Relaxed surfaces of RhIrO4 (Cmmm)

Miller indices refer to the conventional cell with roughly a = 6.3 Å, b = 6.4 Å, c = 3.1 Å. A slab's termination, or an adsorbate's site, needn't be the most stable one. Unless it was free, the lattice is the bulk crystal's, which may come from another functional.

A (010) slab (8 Ir, 32 O and 8 Rh atoms), relaxed in r2SCAN:
48
Lattice="6.2554 0 0 0 6.3207 0 0 0 26.3293" pbc="T T F"
O 0 0 7.162
O 3.128 0 7.162
Ir 1.564 0 8.337
Ir 4.692 0 8.337
O 1.564 1.935 8.348
O 4.692 1.935 8.348
O 1.564 4.386 8.348
O 4.692 4.386 8.348
Rh 0 3.16 8.461
Rh 3.128 3.16 8.461
O 0 0 9.559
O 3.128 0 9.559
O 0 3.16 10.386
O 3.128 3.16 10.386
Rh 0 0 11.532
Rh 3.128 0 11.532
O 1.564 1.237 11.546
O 4.692 1.237 11.546
O 1.564 5.084 11.546
O 4.692 5.084 11.546
Ir 1.564 3.16 11.594
Ir 4.692 3.16 11.594
O 0 3.16 12.813
O 3.128 3.16 12.813
O 0 0 13.516
O 3.128 0 13.516
Ir 1.564 0 14.736
Ir 4.692 0 14.736
O 1.564 1.924 14.784
O 4.692 1.924 14.784
Rh 0 3.16 14.798
Rh 3.128 3.16 14.798
O 1.564 4.397 14.784
O 4.692 4.397 14.784
O 0 0 15.943
O 3.128 0 15.943
O 0 3.16 16.77
O 3.128 3.16 16.77
Rh 0 0 17.868
Rh 3.128 0 17.868
O 1.564 1.226 17.981
O 4.692 1.226 17.981
Ir 1.564 3.16 17.992
Ir 4.692 3.16 17.992
O 1.564 5.095 17.981
O 4.692 5.095 17.981
O 0 3.16 19.167
O 3.128 3.16 19.167

A (130) slab (12 Ir, 48 O and 12 Rh atoms), relaxed in r2SCAN:
72
Lattice="6.2554 0 0 0 10.003 0 0 0 26.4296" pbc="T T F"
O 4.692 0.969 7.392
O 1.564 0.933 7.567
Ir 4.692 2.817 7.718
O 3.132 6.634 8.056
O 6.251 6.634 8.056
O 3.171 3.536 8.249
O 6.212 3.536 8.249
Rh 0.041 9.946 8.19
Rh 3.087 9.946 8.19
O 1.564 8.797 8.647
O 4.692 8.814 8.598
Ir 1.564 6.972 9.187
Ir 4.692 7.001 9.176
O 1.564 5.185 9.811
O 4.692 5.207 9.859
O 3.133 0.686 10.004
O 6.25 0.686 10.004
Rh 0.006 4.024 10.196
Rh 3.122 4.024 10.196
O 0 7.369 10.341
O 3.127 7.369 10.341
O 1.564 2.835 10.553
O 4.692 2.854 10.621
Ir 1.564 1.018 11.18
Ir 4.692 1.013 11.188
O 1.564 9.192 11.783
O 4.692 9.183 11.776
O 0.008 4.637 12.079
O 3.119 4.637 12.079
Rh 0 8.019 12.199
Rh 3.128 8.019 12.199
O 0.003 1.38 12.352
O 3.125 1.38 12.352
O 4.692 6.85 12.607
O 1.564 6.854 12.612
Ir 1.564 5.031 13.22
Ir 4.692 5.023 13.211
O 1.564 3.204 13.824
O 4.692 3.2 13.819
O 3.131 8.675 14.078
O 6.253 8.675 14.078
Rh 0 2.035 14.232
Rh 3.128 2.035 14.232
O 3.136 5.416 14.352
O 6.247 5.416 14.352
O 4.692 0.862 14.649
O 1.564 0.87 14.655
Ir 1.564 9.041 15.243
Ir 4.692 9.036 15.251
O 1.564 7.199 15.809
O 4.692 7.219 15.877
O 0 2.685 16.091
O 3.128 2.685 16.091
Rh 3.134 6.03 16.235
Rh 6.249 6.03 16.235
O 0.005 9.367 16.428
O 3.123 9.367 16.428
O 1.564 4.847 16.572
O 4.692 4.869 16.619
Ir 4.692 3.082 17.245
Ir 1.564 3.054 17.255
O 1.564 1.24 17.833
O 4.692 1.257 17.783
Rh 3.169 0.109 18.241
Rh 6.214 0.109 18.241
O 0.043 6.519 18.182
O 3.084 6.519 18.182
O 0.004 3.421 18.375
O 3.124 3.421 18.375
Ir 1.564 7.237 18.712
O 4.692 9.122 18.865
O 1.564 9.085 19.04

A (010) slab (6 Ir, 24 O and 6 Rh atoms), relaxed in RPBE:
36
Lattice="6.3181 0 0 0 6.4274 0 0 0 23.3174" pbc="T T F"
O 0 0 7.168
O 3.159 0 7.168
O 1.58 1.969 8.308
O 4.739 1.969 8.308
O 1.58 4.458 8.308
O 4.739 4.458 8.308
Ir 1.58 0 8.361
Ir 4.739 0 8.361
Rh 0 3.214 8.454
Rh 3.159 3.214 8.454
O 0 0 9.615
O 3.159 0 9.615
O 0 3.214 10.425
O 3.159 3.214 10.425
Rh 0 0 11.659
Rh 3.159 0 11.659
O 1.58 1.26 11.659
O 4.739 1.26 11.659
Ir 1.58 3.214 11.659
Ir 4.739 3.214 11.659
O 1.58 5.167 11.659
O 4.739 5.167 11.659
O 0 3.214 12.892
O 3.159 3.214 12.892
O 0 0 13.703
O 3.159 0 13.703
Rh 0 3.214 14.864
Rh 3.159 3.214 14.864
Ir 1.58 0 14.956
Ir 4.739 0 14.956
O 1.58 1.969 15.01
O 4.739 1.969 15.01
O 1.58 4.458 15.01
O 4.739 4.458 15.01
O 0 0 16.149
O 3.159 0 16.149

A (010) slab with OH added as an adsorbate (1 H, 6 Ir, 25 O and 6 Rh atoms), relaxed in RPBE with the first 22 atoms held:
38
Lattice="6.3181 0 0 0 6.4274 0 0 0 23.3174" pbc="T T F"
O 0 0 5.918
O 3.159 0 5.918
Ir 1.58 0 7.111
Ir 4.739 0 7.111
O 1.58 1.969 7.058
O 4.739 1.969 7.058
O 1.58 4.458 7.058
O 4.739 4.458 7.058
Rh 0 3.214 7.204
Rh 3.159 3.214 7.204
O 0 0 8.365
O 3.159 0 8.365
O 0 3.214 9.175
O 3.159 3.214 9.175
Rh 0 0 10.409
Rh 3.159 0 10.409
O 1.58 1.26 10.409
O 4.739 1.26 10.409
Ir 1.58 3.214 10.409
Ir 4.739 3.214 10.409
O 1.58 5.167 10.409
O 4.739 5.167 10.409
O 0 3.201 11.645
O 3.159 3.207 11.635
O 0 0.012 12.442
O 3.159 0.013 12.438
Rh 3.159 3.218 13.603
Ir 1.58 0.01 13.688
Ir 4.738 0.01 13.687
O 1.582 1.965 13.711
O 4.736 1.965 13.711
O 1.582 4.477 13.683
O 4.736 4.477 13.682
Rh 0 3.228 13.75
O 0 6.396 14.882
O 3.159 6.424 14.878
O 6.317 3.22 15.691
H 0.004 4.157 15.972

A (010) slab with O2H added as an adsorbate (1 H, 6 Ir, 26 O and 6 Rh atoms), relaxed in RPBE with the first 22 atoms held:
39
Lattice="6.3181 0 0 0 6.4274 0 0 0 23.3174" pbc="T T F"
O 0 0 5.918
O 3.159 0 5.918
Ir 1.58 0 7.111
Ir 4.739 0 7.111
O 1.58 1.969 7.058
O 4.739 1.969 7.058
O 1.58 4.458 7.058
O 4.739 4.458 7.058
Rh 0 3.214 7.204
Rh 3.159 3.214 7.204
O 0 0 8.365
O 3.159 0 8.365
O 0 3.214 9.175
O 3.159 3.214 9.175
Rh 0 0 10.409
Rh 3.159 0 10.409
O 1.58 1.26 10.409
O 4.739 1.26 10.409
Ir 1.58 3.214 10.409
Ir 4.739 3.214 10.409
O 1.58 5.167 10.409
O 4.739 5.167 10.409
O 3.163 3.207 11.634
O 6.314 3.202 11.647
O 3.167 0.006 12.443
O 6.314 0.007 12.443
Rh 3.162 3.212 13.601
Ir 1.584 0.001 13.683
O 1.592 1.952 13.683
O 4.733 1.952 13.731
Rh 0.017 3.212 13.714
O 1.589 4.478 13.65
O 4.736 4.469 13.702
Ir 4.741 6.425 13.698
O 0.013 6.409 14.885
O 3.156 6.407 14.89
O 6.311 3.229 15.68
O 1.291 3.376 16.256
H 1.265 4.313 16.553
